Relaxed surfaces of Al10Ge2O19 (Cmc21)

Miller indices refer to the conventional cell with roughly a = 5.9 Å, b = 30.9 Å, c = 7.8 Å. A slab's termination, or an adsorbate's site, needn't be the most stable one. Unless it was free, the lattice is the bulk crystal's, which may come from another functional.

A (110) slab (40 Al, 8 Ge and 76 O atoms), relaxed in r2SCAN:
124
Lattice="7.7544 0 0 0 15.5315 0 0 0 25.18" pbc="T T F"
O 4.271 5.182 6.437
O 1.85 3.888 6.879
O 5.121 9.935 6.875
Al 3.512 3.818 7.097
O 0.024 12.068 7.265
Al 6.451 10.934 7.501
O 4.061 14.244 7.585
Al 0.627 4.746 7.704
O 6.589 4.678 7.657
Al 5.229 5.802 7.679
O 1.073 0.281 7.845
O 0.943 6.47 8.026
O 5.929 7.421 7.989
Ge 4.682 8.824 8.127
Al 2.589 15.007 8.101
O 4.58 2.845 8.166
O 3.168 8.039 8.191
Al 7.622 7.919 8.407
O 7.156 9.646 8.529
Al 6.397 3.223 8.765
O 5.631 11.839 8.811
Ge 0.295 12.933 8.756
Al 5.038 13.556 8.827
O 6.785 14.209 8.925
O 0.42 3.58 9.068
O 4.057 5.709 9.138
O 1.87 13.613 9.102
Al 7.695 0.274 9.171
O 6.386 1.504 9.311
Al 2.395 6.881 9.357
O 3.23 0.393 9.523
Al 4.327 1.725 9.709
O 0.886 7.947 9.827
O 4.843 9.506 9.814
Al 6.313 10.704 10.122
O 3.063 3.212 10.19
O 0.138 11.776 10.153
O 5.813 3.911 10.394
O 4.255 13.689 10.421
Al 1.391 3.803 10.462
Ge 4.166 4.564 10.492
O 1.928 5.51 10.629
Al 2.573 14.648 10.739
O 0.791 15.504 10.756
O 3.014 7.692 11.047
Al 3.776 9.265 11.193
Ge 0.946 8.775 11.326
O 4.852 1.758 11.428
O 7.152 9.579 11.408
O 2.15 10.145 11.426
O 5.499 11.39 11.647
Al 1.144 11.741 11.606
Al 6.411 2.636 11.798
O 0.365 3.369 11.788
Al 5.149 13.167 11.832
O 2.016 13.177 11.856
O 4.099 5.325 12.085
O 6.632 13.935 12.111
Al 2.429 6.322 12.241
Al 7.69 15.265 12.333
O 3.111 15.374 12.34
O 0.914 7.513 12.545
O 4.792 9.126 12.635
O 6.988 1.265 12.84
Al 3.813 1.374 12.847
Al 6.306 10.317 12.939
O 2.755 2.705 13.069
O 0.222 11.315 13.095
Al 1.271 3.472 13.348
O 5.893 3.462 13.324
O 4.242 13.27 13.392
Al 2.533 14.004 13.381
O 1.622 5.249 13.532
Al 5.021 4.898 13.574
O 6.028 6.494 13.754
O 3.275 7.06 13.772
O 0.975 14.881 13.752
Ge 4.824 7.864 13.854
Al 7.653 7.374 13.987
O 6.892 8.947 14.133
O 4.668 1.136 14.424
Al 6.45 1.991 14.441
O 5.806 11.13 14.551
Ge 0.289 12.075 14.688
Al 5.268 12.836 14.718
O 0.378 2.95 14.759
O 1.936 12.728 14.786
O 4.015 4.863 15.027
O 6.94 13.427 14.99
Al 2.435 5.935 15.058
O 0.966 7.133 15.366
O 4.763 8.693 15.353
Al 0.45 14.914 15.471
O 7.107 0.715 15.657
Al 6.272 9.758 15.823
O 2.509 15.135 15.869
Al 3.818 0.834 16.009
O 0.18 10.931 16.042
O 5.747 3.026 16.078
O 4.297 13.06 16.112
O 2.908 2.43 16.255
Al 1.161 3.083 16.353
Ge 4.172 3.706 16.424
O 1.754 4.8 16.369
Al 2.52 13.416 16.415
O 3.279 6.993 16.651
Al 3.744 8.72 16.773
O 7.045 8.6 16.989
O 0.703 13.794 17.014
Al 6.466 1.632 17.079
Ge 0.805 7.815 17.053
O 2.052 9.218 17.191
O 4.82 10.169 17.154
O 4.95 0.827 17.335
Al 1.352 10.837 17.501
Al 4.504 11.894 17.476
O 2.712 11.962 17.523
O 0.184 2.395 17.595
Al 2.573 5.705 17.679
O 3.901 4.571 17.915
Al 7.389 12.821 18.083
O 1.244 6.704 18.305
O 5.727 12.751 18.301
O 0.394 11.457 18.743

A (171) slab (80 Al, 16 Ge and 152 O atoms), relaxed in r2SCAN with the first 89 atoms held:
248
Lattice="9.7232 0 0 2.6632 22.3769 0 0 0 26.6374" pbc="T T F"
O 4.756 0.908 11.101
Ge 8.673 22.034 11.149
O 6.745 13.988 11.163
O 3.819 14.561 11.194
O 7.698 20.551 11.213
O 10.878 14.849 11.278
O 10.208 20.565 11.276
Al 4.949 5.974 11.357
Al 10.471 12.958 11.42
Al 6.021 20.148 11.577
O 0.708 5.649 11.697
O 9.969 11.162 11.707
O 7.335 11.401 11.749
O 3.45 2.895 11.784
O 10.427 8.358 11.914
Al 10.142 16.224 11.938
O 3.372 5.712 11.99
Al 2.022 7.037 12.023
O 6.287 2.8 12.075
Ge 7.293 4.273 12.133
Al 5.674 10.905 12.06
O 3.338 8.383 12.156
Al 3.205 1.116 12.27
Al 8.766 8.013 12.387
O 5.847 16.102 12.435
O 2.837 21.648 12.391
O 5.346 21.587 12.372
O 8.466 15.945 12.533
O 6.298 5.703 12.564
O 4.828 12.291 12.609
Al 3.633 13.489 12.569
Ge 7.74 14.316 12.619
Al 7.191 17.379 12.571
O 6.914 0.156 12.688
O 2.027 12.828 12.809
O 9.026 13.192 12.84
O 5.955 18.865 12.783
Al 10.883 21.257 12.767
O 8.742 18.531 12.86
Al 3.186 4.265 12.962
Al 8.653 11.199 13.059
O 8.579 3.973 13.239
O 8.24 9.407 13.3
O 5.573 9.696 13.337
Al 6.157 1.665 13.468
O 8.665 6.653 13.502
O 10.9 16.894 13.498
O 1.861 1.16 13.554
O 1.58 3.979 13.604
Al 10.024 5.373 13.573
Al 3.99 9.047 13.592
O 4.48 1.052 13.703
O 1.609 6.67 13.793
Al 4.079 21.762 13.882
O 3.897 14.567 14.019
O 10.817 19.962 13.962
Al 7.082 6.353 14.132
O 6.734 14.27 14.093
Ge 9.996 18.394 14.105
O 4.381 4.14 14.154
Al 1.857 11.787 14.166
Al 5.402 15.649 14.183
Ge 5.134 18.611 14.338
O 3.88 19.862 14.289
O 3.206 10.565 14.351
O 10.003 11.138 14.383
O 4.159 17.128 14.402
Al 1.41 2.551 14.546
O 7.339 11.426 14.467
O 6.669 17.142 14.464
Al 6.932 9.535 14.609
Al 2.482 16.725 14.765
O 6.892 2.225 14.885
O 6.43 7.738 14.896
O 3.796 7.978 14.938
O 12.298 21.848 14.973
O 6.889 4.934 15.103
Al 6.603 12.8 15.126
O 9.556 2.289 15.178
Al 8.206 3.614 15.211
Al 2.135 7.482 15.249
Ge 3.754 0.85 15.322
O 9.522 4.96 15.344
O 5.411 21.753 15.264
Al 12.053 20.069 15.459
Al 5.227 4.59 15.575
O 2.308 12.679 15.624
O 9.021 18.225 15.58
O 11.53 18.164 15.561
O 5.926 12.798 6.683
O 3.442 16.458 6.886
O 8.283 10.782 7.01
O 5.611 1.073 7.159
O 8.801 7.713 7.188
Al 7.508 12.304 7.3
O 8.761 4.32 7.447
O 1.945 7.923 7.368
O 5.598 4.141 7.51
Al 2.854 9.37 7.52
Al 1.939 16.017 7.496
O 2.126 10.886 7.583
O 8.39 13.753 7.554
O 3.938 21.148 7.713
O 10.833 21.496 7.711
Al 8.56 6.136 7.769
Al 8.449 9.311 7.846
O 10.651 17.464 7.755
O 8.486 1.524 7.87
O 1.155 1.662 7.948
Ge 5.154 2.542 7.945
Al 4.847 13.147 7.913
O 7.396 18.068 7.857
Al 7.033 0.495 7.993
Al 2.734 22.36 7.981
Ge 9.521 2.909 8.078
Al 8.942 17.61 8.296
O 11.015 14.678 8.359
Al 4.281 16.395 8.414
O 4.271 9.171 8.469
O 3.98 14.507 8.584
O 7.058 6.141 8.694
O 4.834 18.214 8.676
Al 4.058 19.765 8.703
O 6.91 9.129 8.764
O 4.323 11.785 8.812
Al 9.274 14.473 8.797
Ge 1.107 7.657 8.858
O 9.919 6.116 8.968
Al 5.58 10.402 9.01
O 6.791 11.851 9.019
O 3.73 2.539 9.062
Al 6.485 4.495 9.079
Al 2.629 11.467 9.149
Al 6.474 17.68 9.234
O 9.805 9.107 9.255
O 8.886 16.153 9.251
O 9.562 19.137 9.285
O 2.373 19.424 9.336
Al 2.063 2.207 9.429
O 6.288 2.552 9.369
Al 10.717 20.732 9.39
O 5.707 16.116 9.528
O 2.708 16.547 9.479
Ge 11.243 17.897 9.481
O 0.705 3.453 9.59
O 9.382 22.09 9.557
Al 6.75 7.657 9.723
O 12.181 22.017 9.788
Al 2.486 14.537 9.866
O 2.351 7.429 10.083
O 2.035 12.803 10.091
O 2.441 10.079 10.244
O 9.115 13.28 10.159
Al 9.717 4.988 10.328
O 4.744 20.375 10.311
O 5.289 4.554 10.401
O 5.124 7.376 10.37
Al 3.798 8.739 10.364
Al 7.582 12.49 10.401
O 8.007 4.427 10.494
O 1.992 0.994 10.713
Al 4.953 2.757 10.711
O 5.113 10.027 10.682
Al 10.555 9.749 10.847
O 7.301 18.112 10.803
Ge 3.811 21.829 10.925
O 7.88 7.587 10.991
Al 5.429 15.188 10.971
O 10.421 17.736 11.061
Al 8.951 19.076 11.051
O 4.941 12.536 15.638
O 2.763 2.278 15.832
Al 9.78 10.083 15.757
Ge 4.23 10.946 15.789
Al 3.633 13.948 15.765
Al 7.331 17.871 15.869
O 6.021 19.099 15.903
O 1.386 8.893 15.982
O 5.513 9.786 15.982
O 2.367 15.469 16.017
O 8.209 9.38 16.085
O 5.171 15.127 16.053
Al 9.379 0.815 16.156
Al 5.13 7.918 16.252
O 5.109 0.635 16.37
O 4.878 5.989 16.643
O 1.955 6.298 16.587
O 5.129 3.29 16.723
O 7.3 13.553 16.745
Al 6.523 1.921 16.788
Al 10.051 5.697 16.777
O 3.516 20.171 16.759
O 10.579 20.155 16.786
O 7.821 0.507 16.879
O 7.803 3.199 16.952
Al 5.26 20.453 16.971
O 10.263 11.016 17.128
O 7.124 16.648 17.094
Al 10.606 18.399 17.15
O 3.232 10.819 17.219
Al 3.602 2.946 17.42
O 3.673 8.04 17.412
Ge 6.384 15.001 17.371
O 0.773 0.859 17.487
O 9.258 7.133 17.506
Al 7.977 8.448 17.544
Al 2.457 9.261 17.467
Al 1.934 12.252 17.481
O 10.266 13.805 17.468
O 10.039 16.665 17.507
O 3.324 13.538 17.585
Ge 11.176 15.291 17.55
O 6.403 7.766 17.695
Al 3.388 6.209 17.75
O 6.728 21.095 17.783
Al 10.502 21.518 17.987
O 2.765 4.36 18.05
O 9.74 4.543 18.079
Al 8.61 13.418 18.107
Al 4.929 0.384 18.2
Al 8.072 4.14 18.306
Al 8.449 16.68 18.276
O 3.338 1.447 18.419
O 8.426 18.449 18.448
O 11.831 18.388 18.421
O 6.052 1.647 18.498
Al 5.83 6.276 18.49
Ge 3.099 19.815 18.513
Al 7.923 20.066 18.488
O 8.073 15.033 18.687
O 4.827 19.83 18.74
Al 1.598 1.563 18.756
Al 3.781 14.613 18.804
O 5.421 15.002 18.832
O 8.923 21.397 18.82
O 1.59 8.995 18.945
Al 9.868 10.92 18.894
O 7.119 5.292 19.013
Ge 10.145 7.72 19.015
O 8.486 11.97 18.975
O 2.372 15.549 19.013
O 8.845 9.042 19.052
O 11.839 21.149 19.066
Al 1.394 4.493 19.197
O 4.313 6.171 19.22
O 1.597 11.848 19.184
O 1.153 6.264 19.661
O 1.217 2.867 19.79

A (010) slab (20 Al, 4 Ge and 38 O atoms), relaxed in r2SCAN:
62
Lattice="5.866 0 0 0 7.7544 0 0 0 27.7309" pbc="T T F"
O 1.508 4.742 6.887
O 4.358 4.742 6.887
O 2.933 7.209 6.911
O 0 7.263 7.316
Al 0 4.148 7.441
Al 2.933 4.103 7.685
Al 1.591 6.568 7.742
Al 4.275 6.568 7.742
O 0 2.598 8.375
Al 0 0.792 8.648
O 2.933 2.656 8.581
O 2.933 5.498 8.929
O 0 5.088 8.99
O 1.52 0.132 9.186
O 4.346 0.132 9.186
Al 2.933 1.137 9.414
Ge 0 3.628 9.996
Al 2.933 4.966 10.588
O 0 2.011 10.932
O 1.501 3.97 10.948
O 4.365 3.97 10.948
O 2.933 1.457 11.222
Al 1.498 2.428 12.032
Al 4.368 2.428 12.032
O 2.933 6.021 12.089
Al 2.933 7.704 12.865
O 2.933 3.265 12.963
O 1.462 0.902 13.125
O 4.404 0.902 13.125
O 0 2.895 13.275
Ge 2.933 4.923 13.618
Ge 0 1.046 14.113
O 2.933 6.773 14.456
O 1.471 4.779 14.606
O 4.395 4.779 14.606
O 0 7.142 14.767
Al 0 3.827 14.866
O 0 2.144 15.642
Al 1.435 6.306 15.699
Al 4.431 6.306 15.699
O 0 5.334 16.509
O 1.432 0.093 16.783
O 4.434 0.093 16.783
O 2.933 5.889 16.799
Al 0 1.089 17.143
Ge 2.933 7.505 17.735
Al 0 5.014 18.316
O 1.413 4.009 18.545
O 4.454 4.009 18.545
O 2.933 1.211 18.741
O 0 1.621 18.802
Al 2.933 4.669 19.083
O 0 6.534 19.15
O 2.933 6.475 19.356
Al 0 0.226 20.046
Al 1.342 2.691 19.989
Al 4.524 2.691 19.989
Al 2.933 0.27 20.289
O 2.933 3.386 20.414
O 1.425 0.864 20.844
O 4.441 0.864 20.844
O 0 3.332 20.82

A (112) slab (80 Al, 16 Ge and 152 O atoms), relaxed in r2SCAN with the first 119 atoms held:
248
Lattice="14.0631 0 0 2.4468 15.3375 0 0 0 28.3311" pbc="T T F"
O 13.035 2.597 11.195
Al 0.666 2.886 11.163
O 5.886 4.53 11.199
Al 9.697 1.65 11.326
O 15.765 14.203 11.275
Al 14.007 14.315 11.276
Ge 14.548 7.664 11.395
O 11.024 8.253 11.445
Al 4.528 0.7 11.459
O 6.286 0.809 11.481
Al 2.525 5.502 11.566
O 4.203 6.503 11.579
O 8.069 2.814 11.722
O 0.978 4.501 11.809
O 12.866 10.45 11.861
Al 14.65 10.696 11.87
Al 11.491 6.624 11.982
O 13.253 6.627 12.029
Al 9.53 9.425 12
O 11.077 12.785 12.006
Al 7.702 12.077 12.145
O 6.258 8.231 12.175
O 7.885 10.262 12.23
O 5.972 12.343 12.249
O 4.137 14.29 12.304
O 8.722 0.509 12.469
O 1.599 2.043 12.493
O 15.173 9.023 12.49
Al 2.598 13.238 12.6
O 10.557 2.424 12.824
Al 12.287 2.706 12.777
Al 5.171 4.113 12.799
O 3.387 4.356 12.841
O 15.158 12.026 12.785
O 1.546 6.591 12.895
Ge 11.765 11.392 12.905
O 13.328 14.034 12.877
Al 7.183 1.475 12.979
Ge 5.07 7.178 12.97
Al 11.619 14.279 12.989
Al 2.14 0.375 13.14
O 3.849 0.639 13.083
O 12.469 4.462 13.242
Al 14.115 5.329 13.192
O 5.68 2.621 13.414
O 8.787 8.274 13.393
O 10.47 10.283 13.435
O 8.528 12.728 13.471
O 10.843 6.459 13.613
Al 7.11 9.256 13.59
Ge 2.287 3.215 13.664
Al 5.251 11.898 13.745
O 5.695 5.619 13.756
Al 2.013 8.072 13.762
O 3.775 8.058 13.807
O 3.556 12.174 13.837
O 13.113 1.791 13.937
O 5.562 10.184 14.038
O 15.781 14.144 13.958
O 6.303 0.304 14.116
Al 14.282 13.072 14.164
O 12.654 11.851 14.306
O 8.141 2.256 14.412
Al 9.835 2.545 14.38
O 0.992 4.189 14.416
Al 4.804 1.309 14.543
O 10.871 13.862 14.492
Al 9.113 13.974 14.493
Ge 9.655 7.323 14.611
Al 13.698 0.359 14.675
O 1.393 0.468 14.698
O 6.131 7.912 14.662
Al 11.695 5.161 14.782
O 13.372 6.162 14.795
O 3.176 2.473 14.938
O 10.147 4.16 15.025
O 7.972 10.109 15.078
Al 9.756 10.355 15.087
Al 6.597 6.283 15.199
O 8.359 6.286 15.246
Al 4.636 9.083 15.216
O 6.183 12.443 15.222
O 1.365 7.89 15.391
O 2.991 9.921 15.447
Al 2.808 11.735 15.361
O 15.142 12.002 15.466
O 13.306 13.948 15.521
O 3.828 0.168 15.686
O 10.768 1.702 15.709
O 10.28 8.682 15.707
Al 11.767 12.897 15.817
O 5.663 2.083 16.04
Al 7.393 2.365 15.994
Al 14.341 3.772 16.015
O 10.264 11.685 16.002
O 12.557 4.015 16.058
O 10.715 6.25 16.112
Ge 6.871 11.051 16.121
O 8.434 13.692 16.094
Al 2.289 1.134 16.196
Ge 14.239 6.837 16.186
Al 6.725 13.938 16.205
O 13.019 0.298 16.3
Al 11.31 0.034 16.357
Al 9.221 4.988 16.408
O 7.576 4.121 16.458
O 0.786 2.28 16.631
O 3.894 7.933 16.609
O 5.577 9.942 16.652
O 3.635 12.387 16.687
O 5.949 6.118 16.83
Al 2.217 8.915 16.807
Ge 11.456 2.874 16.881
O 14.864 5.278 16.972
Al 11.182 7.73 16.978
O 12.944 7.717 17.024
Al 14.42 11.557 16.962
O 12.726 11.833 17.054
O 8.219 1.45 17.154
O 4.466 9.129 7.034
O 13.282 12.738 7.232
O 6.885 7.233 7.397
O 15.463 10.597 7.485
Al 14.811 12.232 7.546
Al 2.941 9.697 7.74
O 3.783 2.983 7.885
Ge 5.526 8.089 7.953
Al 5.366 3.289 8.249
O 5.922 4.903 8.495
O 1.994 8.395 8.458
Al 7.49 5.971 8.617
O 9.334 6.29 8.573
O 15.886 13.076 8.592
O 3.787 10.938 8.761
Al 12.525 12.487 8.817
O 4.362 7.093 8.853
O 11.248 8.505 8.92
O 13.168 0.754 9.032
Al 14.551 9.777 9.01
O 12.984 10.652 9.031
O 10.853 12.682 9.012
O 8.577 14.847 8.964
Al 2.665 6.871 9.11
Al 5.517 10.959 9.061
O 6.471 2.361 9.193
O 6.305 12.405 9.176
O 6.111 9.32 9.293
Al 2.999 2.979 9.447
O 8.231 4.463 9.518
Al 10.001 4.638 9.547
O 1.335 2.774 9.618
O 10.884 3.16 9.622
Al 7.536 13.67 9.613
O 3.838 13.79 9.633
Al 16.336 14.668 9.602
Ge 10.11 7.515 9.708
Al 7.093 0.642 9.838
O 3.279 5.037 9.829
Ge 2.77 12.095 9.792
O 8.719 1.166 9.879
Al 12.087 1.813 9.88
Al 5.079 5.742 10.026
O 6.636 6.752 9.991
O 13.468 13.22 10.073
O 13.762 8.626 10.156
Al 11.959 9.597 10.229
O 15.508 10.78 10.217
Ge 7.157 3.431 10.453
O 1.639 6.743 10.461
O 8.734 8.387 10.506
Al 10.206 12.242 10.492
O 3.968 2.154 10.616
O 10.672 5.901 10.6
Al 7.009 8.33 10.602
O 8.486 12.584 10.657
O 6.404 14.523 10.693
O 10.44 10.525 10.802
O 11.173 0.703 10.913
Al 4.996 13.44 11.037
O 3.609 12.01 11.3
O 14.798 9.839 17.126
O 10.836 13.804 17.124
O 1.347 0.001 17.296
Al 9.446 12.633 17.461
Al 4.923 2.179 17.618
O 10.153 3.855 17.599
O 7.658 11.571 17.55
Al 4.109 13.71 17.642
O 3.22 1.891 17.706
O 5.88 13.61 17.708
Ge 4.804 7.037 17.795
Al 11.162 15.312 17.827
O 10.483 0.075 17.91
Al 13.976 1.054 17.857
O 1.28 7.429 17.903
O 5.226 3.872 18.033
Al 6.842 4.785 17.986
O 8.409 5.885 17.956
O 12.266 2.088 18.163
Al 1.901 5.691 18.34
O 3.151 9.78 18.27
Al 4.893 10.005 18.288
Al 13.869 8.931 18.379
O 15.372 12.049 18.519
O 10.58 7.533 18.573
O 12.338 9.631 18.608
O 10.123 11.548 18.618
O 3.59 6.166 18.674
Al 11.811 11.302 18.658
O 5.585 8.375 18.83
O 8.322 13.631 18.806
Al 6.838 12.657 18.876
O 5.871 1.404 18.991
O 15.337 15.173 18.968
O 0.579 1.928 19.213
Al 2.235 2.204 19.236
O 7.664 3.651 19.22
O 2.527 4.153 19.246
O 5.564 11.305 19.213
Al 11.402 0.822 19.254
Al 9.48 3.644 19.274
O 5.935 5.888 19.324
Ge 9.445 6.523 19.314
O 3.483 13.468 19.295
Al 4.346 4.552 19.418
Ge 2.005 10.617 19.455
Al 15.796 13.585 19.512
O 10.539 15.244 19.509
Al 6.743 7.343 19.683
Al 8.799 15.055 19.68
O 10.105 2.099 19.801
O 14.895 9.434 19.806
O 12.462 12.319 19.937
O 9.953 5.088 20.126
Ge 6.523 2.63 20.205
Al 4.447 12.32 20.198
O 8.293 7.499 20.256
O 3.004 1.162 20.414
O 5.865 13.38 20.499
Al 9.023 0.931 20.597
O 3.191 11.169 20.626
O 5.175 3.612 20.693
Al 13.33 13.492 20.696
O 12.937 15.222 20.739
Al 6.261 15.095 20.799
O 14.988 13.294 20.985
O 7.917 15.13 21.141
O 7.687 1.879 21.268

A (131) slab (60 Al, 12 Ge and 114 O atoms), relaxed in r2SCAN with the first 75 atoms held:
186
Lattice="9.7232 0 0 -4.4147 16.7889 0 0 0 27.5524" pbc="T T F"
Al 7.759 1.464 11.189
O 0.092 11.11 11.21
O 5.119 15.19 11.209
Al 6.45 8.702 11.348
O 2.71 11.066 11.389
O -1.97 15.305 11.423
Al -0.36 12.773 11.6
Al -3.287 14.009 11.811
Al 3.457 15.05 11.777
O 4.679 0.18 12.017
Al 0.963 2.429 11.99
O 5.122 12.601 12.037
O 2.931 16.687 12.092
Al -0.353 9.592 12.188
O 1.522 6.495 12.272
O -1.937 12.771 12.284
O 9.109 1.91 12.437
O 6.445 2.209 12.405
Al 5.71 3.731 12.493
O 4.309 6.216 12.47
Al -1.319 16.465 12.499
O 2.312 1.368 12.625
Al 2.758 5.04 12.64
O 0.989 12.981 12.818
O 6.384 7.958 12.945
O 1.414 3.807 12.999
Ge 1.985 11.495 12.963
O 4.033 3.699 13.149
O -1.858 10.087 13.164
Al 6.039 0.513 13.255
O -0.553 7.99 13.286
O 3.357 14.216 13.326
O 0.978 10.109 13.469
O -3.7 14.342 13.588
O 6.467 4.943 13.682
Ge 5.563 6.562 13.674
Al -2.122 11.801 13.733
Ge 3.307 2.225 13.848
Ge 0.702 6.85 13.806
Al 4.716 13.059 13.877
Al 1.773 14.178 14.022
Al 8.923 1.441 14.116
O 3.271 11.637 14.1
O 1.122 15.749 14.202
O -1.512 15.987 14.151
Al -2.103 8.626 14.289
O -0.274 5.503 14.429
O 5.995 11.781 14.436
O 4.593 1.269 14.479
O 2.236 5.54 14.481
O 0.395 0.348 14.608
O 7.317 0.92 14.588
Al -3.174 15.646 14.626
Al 0.969 4.052 14.788
Al 7.772 5.268 14.918
O -0.927 12.139 14.883
O -0.536 2.989 15.048
O 1.606 7.897 15.041
O 7.098 6.902 15.108
O 4.588 6.966 15.102
O 2.301 2.742 15.229
Al 0.848 9.589 15.188
Al -0.195 16.298 15.439
O 6.276 9.155 15.46
O 1.58 13.234 15.459
Al 2.911 6.747 15.598
O -0.829 9.111 15.639
O 4.214 13.35 15.673
Al 5.825 10.818 15.85
Al -0.082 13.095 16.027
Al 2.897 12.054 16.061
Al 7.147 0.474 16.24
O 1.583 10.646 16.287
O -0.608 14.732 16.342
O -3.274 15.013 16.267
O 3.361 12.7 6.93
O 5.997 0.563 6.954
Al 3.281 14.277 7.53
O 8.468 2.171 7.697
Al 6.868 1.711 7.879
Al 4.477 4.272 8.01
O 1.677 14.728 8.044
O 2.92 3.751 8.091
O 5.954 3.33 8.184
O -1.627 7.555 8.208
O 5.378 8.437 8.166
Al 3.195 11.619 8.259
Al 1.128 16.387 8.279
Ge 5.952 13.21 8.399
O 4.586 14.925 8.381
O 0.075 4.321 8.559
Al -0.609 5.832 8.665
O 4.932 5.782 8.674
Al 6.352 7.033 8.712
O 0.232 9.847 8.688
O 2.985 9.926 8.859
O -2.811 16.058 8.947
O 7.416 5.521 9.007
Al -0.309 2.63 9.094
O 1.694 12.049 9.069
Ge -0.632 8.547 9.316
O 4.589 12.041 9.278
O -0.243 16.286 9.332
Ge 4.261 8.858 9.403
O 6.304 0.916 9.511
Al 1.358 13.705 9.527
Ge 6.747 4.068 9.634
O 0.379 6.983 9.566
Al 5.323 16.063 9.634
Al -1.609 15.054 9.729
Al 2.666 3.437 9.792
O 9.031 0.875 9.93
O -2.881 13.604 9.887
Al 1.324 10.512 10.014
O -0.267 13.756 10.124
O 3.338 7.514 10.159
O 3.968 2.398 10.282
O 1.139 2.725 10.282
O 7.975 3.09 10.302
Al 4.708 0.872 10.387
O 5.911 7.28 10.438
Al 4.485 6.055 10.588
O 2.503 14.266 10.608
Al 1.666 7.353 10.747
O 2.985 4.95 10.771
O -1.601 8.917 10.784
O 5.124 9.783 10.768
O 5.714 4.593 10.944
O 1.037 8.935 11.032
Al 4.42 11.505 10.962
Al 5.794 7.716 16.442
O 2.852 0.221 16.543
O 7.821 4.599 16.549
O 4.241 10.856 16.584
Al 2.085 1.728 16.729
Al 4.827 14.579 16.702
O 1.149 16.74 16.731
O 0.877 4.163 16.789
Al -0.705 3.047 16.898
O 4.013 16.19 16.948
O 7.545 1.959 17.061
O -2.545 11.05 17.071
O 2.793 6.069 17.224
O 5.65 6.072 17.308
O 4.222 8.16 17.333
Ge -1.571 9.515 17.255
O 0.452 1.556 17.422
Al -1.876 15.343 17.483
O -0.132 12.306 17.628
O 2.983 2.805 17.86
O 6.968 8.355 17.883
O 2.366 12.417 17.865
Ge 2.225 4.534 18.024
Ge 6.957 5.178 18
Al 3.868 9.819 18.002
Al 1.121 10.965 17.999
O -0.243 9.78 18.283
Al -1.729 12.192 18.27
O -2.448 13.775 18.345
O 4.413 14.019 18.35
Ge 9.326 0.25 18.35
Al 4.232 6.523 18.409
Al 0.745 16.536 18.487
Al 2.685 13.92 18.581
Al 4.539 3.099 18.741
O 8.694 3.354 18.749
O 6.203 3.761 18.728
Al 7.187 2.179 18.791
O 2.35 9.989 18.789
O -0.892 16.074 18.776
O 5.41 1.531 19.02
O 3.841 4.75 18.97
O 1.806 15.257 19.041
O -3.68 15.903 19.013
O 8.068 5.963 19.082
O 5.186 10.16 19.114
Al -0.391 4.831 19.283
O 8.145 0.841 19.449
O 1.265 4.975 19.424
Al 5.873 14.093 19.377
Al 6.031 8.622 19.605
O 5.059 7.228 19.735
O -1.941 11.499 19.811
Al 6.171 11.125 20.333
O 5.627 12.798 20.504
O 6.629 9.522 20.994
